Relaxed structures: Pnma Sb2S3(100) on R-3m Bi2Te3(0001)

2 cells of Sb2S3(100) on 5 of Bi2Te3(0001), with [010] along [10-10]; the film is strained by −0.9% and −2.1% in the plane and +1.2% along its normal. The learned potential PET-MAD placed the film on the substrate, for up to three pairs of terminations. DFT then relaxed up to 6 Å on each side of the interface, with the rest of the substrate held and the rest of the film rigid, and the same atoms of each slab alone.

The interface (30 Bi, 48 S, 32 Sb and 45 Te atoms), relaxed in r2SCAN+rVV10:
155
Lattice="0 7.6092 0 -10.983 -3.8046 0 0 0 67.2" pbc="T T F"
Te -10.976 -3.8 6.802
Te -8.779 0.005 6.802
Te -4.386 0.005 6.802
Te -6.583 3.81 6.802
Te -2.189 3.81 6.802
Bi -8.78 -2.531 8.509
Bi -10.976 1.273 8.509
Bi -6.583 1.273 8.509
Bi -2.19 1.273 8.509
Bi -4.386 5.078 8.509
Te -10.979 -1.264 10.573
Te -6.586 -1.264 10.573
Te -8.783 2.54 10.573
Te -4.39 2.54 10.573
Te -2.193 6.345 10.573
Bi -8.786 0 12.609
Bi -4.393 0 12.609
Bi 0 0 12.609
Bi -6.59 3.805 12.609
Bi -2.197 3.805 12.609
Te -8.786 -2.536 14.328
Te -6.59 1.268 14.328
Te -2.197 1.268 14.328
Te -4.393 5.073 14.328
Te 0 5.073 14.328
Te -6.59 -1.268 17.341
Te -8.786 2.536 17.341
Te -4.393 2.536 17.341
Te 0 2.536 17.341
Te -2.197 6.341 17.341
Bi -8.786 0 19.06
Bi -4.393 0 19.06
Bi 0 0 19.06
Bi -6.59 3.805 19.06
Bi -2.197 3.805 19.06
Te -8.786 -2.536 21.098
Te -6.59 1.268 21.098
Te -2.197 1.268 21.098
Te -4.393 5.073 21.098
Te 0 5.073 21.098
Bi -6.59 -1.268 23.136
Bi -8.786 2.536 23.136
Bi -4.393 2.536 23.136
Bi 0 2.536 23.136
Bi -2.197 6.341 23.136
Te -8.786 0 24.855
Te -4.393 0 24.855
Te 0 0 24.855
Te -6.59 3.805 24.855
Te -2.197 3.805 24.855
Te -8.786 -2.536 27.868
Te -6.59 1.268 27.868
Te -2.197 1.268 27.868
Te -4.393 5.073 27.868
Te 0 5.073 27.868
Bi -6.59 -1.268 29.587
Bi -8.786 2.536 29.587
Bi -4.393 2.536 29.587
Bi 0 2.536 29.587
Bi -2.197 6.341 29.587
Te -8.788 -0.028 31.618
Te -4.399 0.005 31.622
Te -10.969 3.801 31.64
Te -6.596 3.794 31.634
Te -2.195 3.814 31.625
Bi -2.171 1.235 33.65
Bi -8.801 -2.548 33.704
Bi -10.98 1.238 33.677
Bi -6.624 1.271 33.664
Bi -4.387 5.088 33.655
Te -4.415 2.526 35.307
Te -6.581 -1.272 35.409
Te -8.792 2.518 35.419
Te -0.012 2.514 35.393
Te -2.168 6.327 35.352
S -3.247 0.629 38.231
S -3.245 4.41 38.229
Sb -4.931 -1.285 38.934
Sb -4.91 2.521 38.909
S -0.413 6.323 39.014
S -0.413 2.518 39.054
S -6.73 0.607 40.107
S -6.732 4.431 40.108
Sb -1.583 0.61 40.217
Sb -1.582 4.428 40.216
Sb -8.891 -1.285 40.966
Sb -8.901 2.519 40.956
S -3.972 -1.285 41.19
S -3.978 2.52 41.184
S -10.219 -3.194 42.041
S -10.22 0.623 42.041
Sb -5.684 0.619 42.347
Sb -5.684 4.422 42.348
S -7.465 -1.286 43.029
S -7.461 2.518 43.014
S -1.976 0.608 44.031
S -1.976 4.412 44.031
Sb -0.24 2.49 44.693
Sb -0.24 6.294 44.693
S -4.722 -1.283 44.974
S -4.722 2.522 44.974
S -9.479 -3.194 45.862
S -9.479 0.61 45.862
Sb -3.455 0.616 46.098
Sb -3.455 4.421 46.098
Sb -7.247 -1.31 46.723
Sb -7.247 2.494 46.723
S -1.238 2.51 46.961
S -1.238 6.315 46.961
S -5.994 0.59 47.858
S -5.994 4.395 47.858
Sb -10.465 -3.178 48.138
Sb -10.465 0.627 48.138
S -8.73 -1.296 48.794
S -8.73 2.508 48.794
S -3.233 0.603 49.83
S -3.233 4.408 49.83
Sb -4.97 -1.28 50.492
Sb -4.97 2.525 50.492
S -0.485 2.495 50.77
S -0.485 6.3 50.77
S -6.729 0.608 51.656
S -6.729 4.413 51.656
Sb -1.749 0.591 51.892
Sb -1.749 4.396 51.892
Sb -8.952 -1.287 52.521
Sb -8.952 2.518 52.521
S -3.966 -1.292 52.76
S -3.966 2.513 52.76
S -10.21 -3.184 53.65
S -10.21 0.621 53.65
Sb -5.729 0.593 53.922
Sb -5.729 4.398 53.922
S -7.464 -1.296 54.584
S -7.464 2.509 54.584
S -2.007 0.621 55.58
S -2.007 4.425 55.58
Sb -0.233 2.52 56.275
Sb -0.233 6.325 56.275
S -4.768 -1.279 56.605
S -4.768 2.525 56.605
S -9.517 -3.183 57.428
S -9.517 0.621 57.428
Sb -3.404 0.62 57.661
Sb -3.404 4.425 57.661
Sb -7.063 -1.287 58.424
Sb -7.063 2.518 58.424
S -1.299 2.526 58.499
S -1.299 6.331 58.499
S -5.947 0.618 59.633
S -5.947 4.423 59.633
Sb -10.424 -3.188 59.699
Sb -10.424 0.617 59.699
S -8.79 -1.283 60.408
S -8.79 2.521 60.408

The strained slab of Pnma Sb2S3(100) alone (48 S and 32 Sb atoms), relaxed in r2SCAN+rVV10:
80
Lattice="0 7.6092 0 -10.983 -3.8046 0 0 0 35.84" pbc="T T F"
S -3.256 0.62 6.803
S -3.256 4.424 6.804
Sb -4.903 -1.282 7.531
Sb -4.904 2.522 7.53
S -0.398 2.521 7.597
S -0.398 6.325 7.598
S -6.73 0.619 8.736
S -6.73 4.423 8.735
Sb -1.56 0.618 8.774
Sb -1.56 4.423 8.774
Sb -8.885 -1.283 9.58
Sb -8.885 2.521 9.58
S -3.973 -1.282 9.787
S -3.974 2.522 9.786
S -10.225 -3.185 10.642
S -10.225 0.62 10.643
Sb -5.683 0.621 10.967
Sb -5.683 4.426 10.966
S -7.46 -1.283 11.644
S -7.46 2.521 11.644
S -1.949 0.613 12.643
S -1.949 4.418 12.643
Sb -0.213 2.495 13.305
Sb -0.213 6.3 13.305
S -4.695 -1.278 13.586
S -4.695 2.527 13.586
S -9.452 -3.189 14.474
S -9.452 0.616 14.474
Sb -3.428 0.622 14.71
Sb -3.428 4.426 14.71
Sb -7.22 -1.305 15.335
Sb -7.22 2.5 15.335
S -1.211 2.516 15.573
S -1.211 6.32 15.573
S -5.967 0.596 16.47
S -5.967 4.4 16.47
Sb -10.438 -3.172 16.75
Sb -10.438 0.632 16.75
S -8.703 -1.291 17.406
S -8.703 2.514 17.406
S -3.206 0.608 18.442
S -3.206 4.413 18.442
Sb -4.943 -1.274 19.104
Sb -4.943 2.53 19.104
S -0.458 2.501 19.382
S -0.458 6.305 19.382
S -6.702 0.614 20.268
S -6.702 4.418 20.268
Sb -1.722 0.597 20.504
Sb -1.722 4.401 20.504
Sb -8.925 -1.281 21.133
Sb -8.925 2.524 21.133
S -3.939 -1.286 21.372
S -3.939 2.518 21.372
S -10.183 -3.178 22.262
S -10.183 0.626 22.262
Sb -5.702 0.598 22.534
Sb -5.702 4.403 22.534
S -7.437 -1.29 23.196
S -7.437 2.514 23.196
S -1.98 0.626 24.192
S -1.98 4.431 24.192
Sb -0.206 2.526 24.887
Sb -0.206 6.33 24.887
S -4.741 -1.274 25.217
S -4.741 2.531 25.217
S -9.49 -3.178 26.04
S -9.49 0.627 26.04
Sb -3.377 0.626 26.273
Sb -3.377 4.43 26.273
Sb -7.036 -1.281 27.036
Sb -7.036 2.523 27.036
S -1.272 2.531 27.111
S -1.272 6.336 27.111
S -5.919 0.623 28.245
S -5.919 4.428 28.245
Sb -10.397 -3.182 28.311
Sb -10.397 0.622 28.311
S -8.762 -1.278 29.02
S -8.762 2.527 29.02
